Relaxed surfaces of ErBeCu4 (P-6m2)

Miller indices refer to the conventional cell with roughly a = 4.8 Å, c = 4.0 Å. A slab's termination, or an adsorbate's site, needn't be the most stable one. Unless it was free, the lattice is the bulk crystal's, which may come from another functional.

A (0001) slab (4 Be, 16 Cu and 4 Er atoms), relaxed in r2SCAN with the first 12 atoms held:
24
Lattice="4.987 0 0 -2.4935 4.3188 0 0 0 28.7013" pbc="T T F"
Er 0 0 11.475
Cu 2.493 1.44 11.475
Be 0 2.879 11.475
Cu -1.217 2.177 13.392
Cu 1.217 2.177 13.392
Cu 0 4.284 13.392
Er 0 0 15.309
Cu 2.493 1.44 15.309
Be 0 2.879 15.309
Cu -1.217 2.177 17.227
Cu 1.217 2.177 17.227
Cu 0 4.284 17.227
Cu 2.493 1.44 7.574
Er 0 0 7.788
Be 0 2.879 7.781
Cu -1.227 2.171 9.555
Cu 1.227 2.171 9.555
Cu 0 4.296 9.555
Cu 2.493 1.44 19.125
Be 0 2.879 19.114
Er 0 0 19.245
Cu -1.221 2.175 20.991
Cu 1.221 2.175 20.991
Cu 0 4.289 20.991
